Relaxed structures: AuGa2 on GaAs(110)

The contact is strained to fit the semiconductor's face, in one or more orientations, and the learned potential PET-MAD chose the terminations. DFT then relaxed each cell, with the semiconductor's middle held.

A periodic cell with two interfaces (As66Au25Ga119), relaxed in r2SCAN:
210
Lattice="-8.0194 5.6706 0 -4.0097 -11.3412 0 -3.9104 -2.1182 39.9806" pbc="T T T"
Ga -6.015 -8.506 0
As -8.019 -7.088 0
As -4.01 -7.088 0
Ga -10.024 -2.835 0
Ga -6.015 -2.835 0
Ga -2.005 -2.835 0
As -8.019 -1.418 0
As -4.01 -1.418 0
Ga -6.015 2.835 0
As -8.019 4.253 0
As -6.015 -9.924 2.005
Ga -12.029 -5.671 2.005
Ga -8.019 -5.671 2.005
Ga -4.01 -5.671 2.005
As -10.024 -4.253 2.005
As -6.015 -4.253 2.005
As -2.005 -4.253 2.005
Ga -8.019 0 2.005
Ga -4.01 0 2.005
As -6.015 1.418 2.005
Ga -6.015 -8.506 4.01
As -8.019 -7.088 4.01
As -4.01 -7.088 4.01
Ga -10.024 -2.835 4.01
Ga -6.015 -2.835 4.01
Ga -2.005 -2.835 4.01
As -8.019 -1.418 4.01
As -4.01 -1.418 4.01
Ga -6.015 2.835 4.01
As -8.019 4.253 4.01
As -6.015 -9.924 6.015
Ga -12.029 -5.671 6.015
Ga -8.019 -5.671 6.015
Ga -4.01 -5.671 6.015
As -10.024 -4.253 6.015
As -6.015 -4.253 6.015
As -2.005 -4.253 6.015
Ga -8.019 0 6.015
Ga -4.01 0 6.015
As -6.015 1.418 6.015
Ga -5.992 -8.485 8.011
As -8.023 -7.096 8.015
Ga -6.03 -2.857 8.017
Ga -2.017 -2.826 8.018
As -8.029 -1.427 8.001
As -4.032 -1.437 7.982
Ga -6.008 2.814 8.039
As -8.004 4.225 7.986
As -3.993 -7.055 8.064
Ga -10.027 -2.84 8.054
As -5.968 -10.012 9.927
Ga -4.023 0.018 9.932
Ga -11.938 -5.698 9.959
Ga -8.061 -5.691 10.028
As -6.052 -4.264 10.028
Ga -8.072 0.031 9.96
Ga -4.014 -5.643 10.111
As -10.012 -4.204 10.118
As -6.043 1.403 10.066
As -10.034 1.486 10.066
Ga -5.936 -8.643 11.918
As -8.024 -7.324 11.896
Ga -6.072 -2.698 11.925
As -4.012 -1.387 11.922
As -11.853 -6.995 12.022
Ga -1.902 -2.685 12.034
As -8.155 -1.362 11.964
As -4.019 -7.134 12.11
Ga -6.04 2.618 12.255
Ga -10.011 -2.991 12.36
Ga -11.664 -5.166 13.717
Ga -8.329 0.247 13.802
Ga -6.534 -3.942 13.924
Ga -4.182 0.127 13.851
Ga -7.734 -6.166 13.959
Ga -6.05 -9.946 14.098
Ga -4.958 -6.177 14.18
Ga -9.847 2.49 14.501
Au -9.357 -4.236 14.597
Au -6.24 1.47 14.558
Au -5.503 -1.82 15.165
Au -13.231 -6.467 15.534
Au -10.497 0.104 15.483
Au -6.596 -7.854 15.589
Ga -4.746 -4.207 15.888
Ga -11.319 -8.063 16.009
Ga -7.417 -3.316 16.427
Ga -9.861 -2.246 16.366
Ga -10.996 -5.201 16.474
Ga -8.737 -8.843 16.582
Ga -8.306 -5.989 16.555
Ga -3.398 -1.379 16.646
Ga -4.476 -6.915 16.741
Ga -8.336 0.684 16.663
Ga -5.795 -9.948 16.894
Ga -5.829 -0.011 16.867
Ga -3.058 -3.712 17.693
Au -6.23 -5.225 17.943
Au -11.619 -3.261 18.089
Au -10.091 -7.035 18.178
Au -7.77 -1.391 18.156
Au -8.694 2.737 18.161
Au -7.83 -10.733 18.397
Ga -2.599 -1.655 19.502
Ga -4.953 -6.982 19.578
Ga -9.795 -2.248 19.631
Ga -5.548 -9.67 19.674
Ga -8.018 -6.078 19.658
Ga -6.772 -3.231 19.707
Ga -8.89 0.533 19.704
Ga -9.037 -8.816 19.767
Ga -10.773 -5.026 19.837
Ga -4.305 -4.237 19.78
Ga -6.022 -0.359 19.843
Ga -11.719 -7.582 20.212
Ga -7.474 -10.869 21.075
Au -11.007 -0.391 21.063
Au -6.861 -7.843 21.204
Au -8.722 -4.098 21.24
Au -4.583 -2.104 21.311
Au -7.053 1.524 21.362
Au -12.806 -5.694 21.576
Ga -8.858 -8.942 22.573
Ga -6.778 -3.028 22.627
Ga -9.808 -2.148 22.634
Ga -3.922 -4.206 22.747
Ga -9.132 0.639 22.674
Ga -4.867 -6.933 22.791
Ga -10.557 -5.28 22.796
Ga -12.063 -7.959 22.946
Ga -7.904 -6.094 22.858
Ga -5.821 -0.29 22.909
Ga -2.717 -1.171 23.108
Ga -5.877 -9.545 23.192
Au -11.567 -3.336 24.081
Au -5.956 -4.894 24.166
Au -7.979 -1.118 24.195
Au -9.873 -7.325 24.319
Au -10.125 2.309 24.394
Au -7.911 -10.44 24.496
Ga -6.789 -2.916 25.62
Ga -9.9 -0.193 25.593
Ga -11.229 -5.405 25.693
Ga -5.787 -0.507 25.703
Ga -11.99 -7.976 25.788
Ga -7.992 -8.032 25.864
Au -13.986 -6.386 25.871
Ga -4.003 -2.405 25.966
As -6.054 -6.475 26.115
Ga -11.84 -1.85 26.128
Ga -9.986 -4.882 27.814
As -7.894 -3.532 27.823
Ga -13.926 -4.892 27.885
Ga -5.92 0.676 27.877
As -7.901 2.149 27.93
As -7.963 -9.205 28.014
Ga -9.919 0.718 27.967
Ga -6.014 -5.057 28.125
As -3.971 -3.656 28.06
As -11.953 -3.378 28.061
Ga -11.918 -7.733 29.93
As -13.937 -6.346 29.904
As -9.929 -6.299 29.877
Ga -7.896 -2.14 29.887
As -5.921 -0.701 29.923
Ga -7.97 -7.774 29.995
Ga -3.911 -2.109 29.962
As -9.896 -0.71 29.961
As -5.953 -6.404 30.113
Ga -11.937 -2.063 30.089
Ga -9.943 -10.638 31.948
As -11.92 -9.179 31.934
Ga -13.949 -4.96 31.944
Ga -9.915 -4.958 31.945
As -7.931 -3.514 31.94
As -7.947 -9.22 31.971
Ga -5.928 -4.905 32.016
As -11.929 -3.56 32.001
As -3.9 -3.527 31.969
Ga -9.904 0.732 31.961
Ga -11.93 -7.789 33.966
Ga -7.92 -7.789 33.966
As -13.935 -6.371 33.966
As -9.925 -6.371 33.966
As -5.915 -6.371 33.966
Ga -11.93 -2.118 33.966
Ga -7.92 -2.118 33.966
Ga -3.91 -2.118 33.966
As -9.925 -0.701 33.966
As -5.915 -0.701 33.966
Ga -9.925 -10.624 35.971
As -11.93 -9.206 35.971
As -7.92 -9.206 35.971
Ga -13.935 -4.953 35.971
Ga -9.925 -4.953 35.971
Ga -5.915 -4.953 35.971
As -11.93 -3.536 35.971
As -7.92 -3.536 35.971
Ga -9.925 0.717 35.971
As -11.93 2.135 35.971
Ga -11.93 -7.789 37.976
Ga -7.92 -7.789 37.976
As -13.935 -6.371 37.976
As -9.925 -6.371 37.976
As -5.915 -6.371 37.976
Ga -11.93 -2.118 37.976
Ga -7.92 -2.118 37.976
Ga -3.91 -2.118 37.976
As -9.925 -0.701 37.976
As -5.915 -0.701 37.976
